Relaxed surfaces of GaSbTi2O8 (P21/c)

Miller indices refer to the conventional cell with roughly a = 10.1 Å, b = 4.6 Å, c = 5.5 Å, beta = 96.1°. A slab's termination, or an adsorbate's site, needn't be the most stable one. Unless it was free, the lattice is the bulk crystal's, which may come from another functional.

A (111) slab (8 Ga, 64 O, 8 Sb and 16 Ti atoms), relaxed in r2SCAN:
96
Lattice="7.1701 0 0 2.1438 10.9739 0 0 0 27.0951" pbc="T T F"
O 7.171 0.027 7.319
O 5.917 2.761 7.333
O 4.648 5.546 7.339
O 3.417 8.241 7.267
Ti 6.481 1.263 8.292
Ti 4.068 7.055 8.33
O 1.247 2.257 8.442
O 4.639 0.543 8.489
O 3.453 3.27 8.485
Sb 5.282 4.166 8.493
O 7.129 5.005 8.49
O 2.163 6.009 8.466
O 5.929 7.737 8.531
Ga 2.766 9.581 8.488
O 8.114 8.819 8.569
O 4.573 10.456 8.572
Ti 2.897 1.206 8.839
Sb 1.705 4.141 8.751
Ga 6.352 9.613 8.846
Ti 7.682 7.068 8.909
O 3.372 8.209 9.817
O 7.138 0.077 9.865
O 5.923 2.81 9.87
O 4.681 5.431 9.919
O 2.923 1.41 10.665
O 1.681 4.123 10.664
O 7.633 6.877 10.686
O 6.346 9.669 10.708
Ti 9.233 10.849 11.648
Ga 3.373 8.257 11.707
Sb 5.904 2.79 11.827
Ti 4.691 5.712 11.777
O 5.385 0.893 11.904
O 0.536 1.94 11.918
O 4.095 3.594 11.908
O 6.43 4.687 11.925
O 2.861 6.32 11.904
O 5.217 7.44 11.869
O 8.739 9.096 11.877
O 3.897 10.201 11.876
Sb 2.316 2.778 12
Ga 6.983 8.274 12.023
Ti 5.679 10.78 12.014
Ti 8.27 5.668 12.184
O 2.945 1.387 13.236
O 1.682 4.161 13.211
O 7.609 6.898 13.292
O 6.315 9.645 13.271
O 4.667 5.517 13.825
O 3.373 8.263 13.803
O 7.156 0.027 13.884
O 5.893 2.801 13.859
Ti 2.711 9.494 14.911
Sb 6.522 1.41 15.095
Ti 5.302 4.382 15.081
Ga 3.998 6.888 15.072
O 4.743 0.593 15.187
O 1.132 2.248 15.178
O 3.453 3.295 15.191
O 7.085 4.961 15.219
O 2.242 6.066 15.219
O 5.764 7.721 15.226
O 8.121 8.841 15.192
O 4.552 10.474 15.17
Sb 2.934 1.398 15.268
Ti 6.29 9.45 15.318
Ti 1.749 4.313 15.447
Ga 7.608 6.904 15.388
O 7.156 0.065 16.431
O 5.915 2.778 16.43
O 4.635 5.493 16.387
O 3.348 8.285 16.409
O 2.915 1.378 17.225
O 1.7 4.11 17.23
O 6.301 9.73 17.176
O 7.61 6.953 17.278
Ga 4.629 5.548 18.249
Ti 3.3 8.094 18.186
Sb 7.132 0.047 18.344
Ti 5.941 2.982 18.256
O 6.408 4.705 18.524
O 2.867 6.343 18.526
Sb 3.555 0.021 18.602
O 5.385 0.918 18.61
O 4.199 3.645 18.606
Ga 8.215 5.58 18.607
O 5.053 7.425 18.564
O 8.819 9.153 18.63
O 3.853 10.157 18.605
O 0.421 1.931 18.653
Ti 2.357 2.925 18.803
Ti 6.914 8.107 18.765
O 2.921 1.427 19.762
O 1.667 4.161 19.776
O 7.565 6.921 19.828
O 6.333 9.615 19.756

A (010) slab (6 Ga, 48 O, 6 Sb and 12 Ti atoms), relaxed in r2SCAN:
72
Lattice="5.4921 0 0 -1.0698 10.1307 0 0 0 28.0688" pbc="T T F"
O 1.366 0.879 7.331
O -0.208 3.497 7.272
O 3.62 6.045 7.274
O 1.858 8.414 7.342
Ti 0.955 2.313 8.246
Sb 4.935 5.09 8.298
Ti 3.101 7.621 8.25
Ga 1.6 10.056 8.347
O 3.325 9.415 9.044
O 2.729 1.839 9.107
O 1.169 4.385 9.069
O -0.418 6.867 9.12
O -0.095 1.78 9.65
O 3.836 4.316 9.698
O 2.194 6.834 9.723
O 0.527 9.369 9.736
Ga 4.341 10.089 10.508
Ti 3.736 2.316 10.561
Sb 2.209 5.049 10.591
Ti 0.509 7.763 10.587
O 2.263 3.276 11.433
O 3.832 0.733 11.455
O 0.606 5.809 11.463
O 4.457 8.314 11.474
O 1.07 0.736 11.954
O 5.015 3.285 11.999
O 3.349 5.802 12.004
O 1.739 8.302 12.003
Ti 0.979 2.288 12.868
Sb 4.949 5.037 12.89
Ti 3.296 7.77 12.923
Ga 1.632 10.108 12.857
O 2.61 1.749 13.771
O 1.054 4.27 13.765
O -0.622 6.8 13.757
O 3.246 9.348 13.804
O -0.136 1.749 14.298
O 3.8 4.27 14.303
O 2.124 6.8 14.312
O 0.5 9.348 14.265
Ti 0.55 7.77 15.145
Ti 3.725 2.288 15.201
Sb 2.203 5.037 15.179
Ga 4.378 10.108 15.212
O 3.816 0.736 16.115
O 2.269 3.285 16.07
O 0.603 5.802 16.065
O 4.485 8.302 16.066
O 1.086 0.733 16.614
O 5.009 3.276 16.636
O 3.352 5.809 16.606
O 1.71 8.314 16.595
Ti 0.99 2.316 17.508
Sb 4.955 5.049 17.477
Ti 3.255 7.763 17.481
Ga 1.595 10.089 17.561
O -0.552 6.834 18.346
O 3.273 9.369 18.333
O 2.651 1.78 18.419
O 1.09 4.316 18.37
O 2.328 6.867 18.949
O -0.017 1.839 18.962
O 3.915 4.385 19
O 0.579 9.415 19.025
Ga 4.346 10.056 19.721
Ti 3.701 2.313 19.823
Sb 2.189 5.09 19.771
Ti 0.355 7.621 19.819
O 4.112 0.879 20.738
O -0.888 8.414 20.727
O 2.538 3.497 20.796
O 0.873 6.045 20.795

A (101) slab (6 Ga, 48 O, 6 Sb and 12 Ti atoms), relaxed in r2SCAN:
72
Lattice="4.6094 0 0 0 12.0702 0 0 0 28.0796" pbc="T T F"
O 0.687 1.477 7.341
O 0.771 4.508 7.339
O 0.602 7.485 7.274
O 0.583 10.523 7.303
Ti 0.203 0.072 8.238
Ti 0.213 5.865 8.271
Sb 0.004 8.973 8.317
Ga 0.101 3.02 8.35
O 3.601 1.413 9.094
O 3.625 4.476 9.055
O 3.523 7.559 9.113
O 3.538 10.507 9.076
O 1.386 2.94 9.727
O 1.4 6.022 9.695
O 1.323 9.016 9.729
O 1.39 12.014 9.701
Ti 2.397 1.623 10.473
Ga 2.396 4.488 10.499
Sb 2.317 10.492 10.608
Ti 2.382 7.352 10.699
O 3.307 2.939 11.435
O 3.293 5.996 11.473
O 3.229 8.99 11.463
O 3.247 12.013 11.467
O 0.94 1.435 12.019
O 1.012 4.459 11.955
O 0.951 7.531 12.017
O 0.929 10.501 11.995
Ti 0.116 3.103 12.73
Ga 0.051 5.972 12.868
Sb 0.025 12.009 12.904
Ti 0.049 8.831 13.05
O 3.743 4.421 13.741
O 3.724 1.454 13.777
O 3.721 7.485 13.814
O 3.744 10.488 13.773
O 1.44 2.948 14.307
O 1.416 5.951 14.266
O 1.438 9.015 14.338
O 1.419 11.982 14.303
Ti 2.354 4.604 15.03
Sb 2.33 1.427 15.176
Ga 2.356 7.463 15.212
Ti 2.421 10.333 15.35
O 3.234 2.935 16.085
O 3.256 5.905 16.062
O 3.317 8.977 16.124
O 3.245 12 16.06
O 0.943 1.423 16.612
O 0.924 4.446 16.617
O 0.989 7.44 16.606
O 1.003 10.497 16.645
Ti 0.078 6.084 17.381
Sb 0.012 2.944 17.472
Ga 0.091 8.948 17.581
Ti 0.092 11.813 17.606
O 3.695 1.422 18.379
O 3.627 4.42 18.35
O 3.705 7.414 18.384
O 3.691 10.496 18.352
O 1.234 2.929 19.004
O 1.219 5.877 18.967
O 1.32 8.96 19.024
O 1.296 12.023 18.985
Ga 2.406 10.416 19.729
Ti 2.508 1.294 19.842
Sb 2.309 4.463 19.763
Ti 2.517 7.571 19.809
O 3.076 8.928 20.74
O 2.991 11.959 20.738
O 2.888 2.913 20.777
O 2.907 5.951 20.806

A (011) slab (6 Ga, 48 O, 6 Sb and 12 Ti atoms), relaxed in r2SCAN with the first 28 atoms held:
72
Lattice="7.1701 0 0 -0.8194 10.154 0 0 0 25.2678" pbc="T T F"
O 2.958 3.833 10.764
Ga 0.424 9.676 10.873
Ga 4.009 9.676 10.873
O 5.88 5.365 10.981
O 2.246 8.886 11.144
O -0.078 7.85 11.517
O 4.161 1.253 11.619
Ti 1.743 7.271 11.802
Ti 5.312 7.27 11.822
O -0.016 2.768 11.888
O 3.447 6.283 12.023
O 1.143 5.272 12.351
Sb 2.937 4.479 12.634
Sb 6.522 4.479 12.634
O 4.645 8.79 12.554
O 1.23 0.168 12.713
O 4.731 3.686 12.917
O 2.428 2.676 13.244
Ti 0.563 1.688 13.446
O 5.89 6.19 13.38
Ti 4.131 1.687 13.465
O 1.714 7.705 13.649
O 5.953 1.108 13.751
O 3.629 0.073 14.124
O -0.005 3.593 14.286
Ga 1.046 9.437 14.395
Ga 4.631 9.437 14.395
O 2.917 5.126 14.504
O 5.286 8.68 7.326
O 1.517 5.501 7.534
O 2.775 7.789 7.808
O 0.032 1.439 8.094
O 6.331 6.377 8.304
Ti 4.47 7.442 8.3
O 2.9 2.887 8.365
Ti 1.167 7.175 8.372
Ga 6.163 9.828 8.364
O 4.101 5.41 8.619
Sb 2.318 4.58 9.014
O 0.426 8.846 8.977
O 4.269 0.358 9.199
Sb 5.864 4.732 9.178
O 0.471 3.892 9.382
O 5.382 2.919 9.563
Ti 3.58 1.846 9.779
Ti 0.08 1.986 9.775
O 1.703 6.339 9.927
O 4.639 7.9 10.077
O 1.749 1.28 10.243
O 6.624 0.163 10.349
O 6.421 8.795 14.919
O 4.126 7.678 15.025
O 1.236 1.058 15.191
O 4.172 2.62 15.34
Ti 5.794 6.973 15.492
Ti 2.294 7.112 15.489
O 0.493 6.04 15.705
O 5.403 5.066 15.885
Sb 0.011 4.227 16.089
O 1.606 8.6 16.068
O 5.448 0.112 16.291
Sb 3.557 4.379 16.254
O 1.774 3.549 16.649
Ti 4.708 1.783 16.895
O 2.975 6.071 16.903
Ga 6.062 9.285 16.904
Ti 1.405 1.516 16.967
O 6.713 2.582 16.963
O 5.842 7.519 17.174
O 3.1 1.17 17.46
O 4.357 3.458 17.734
O 0.588 0.278 17.942
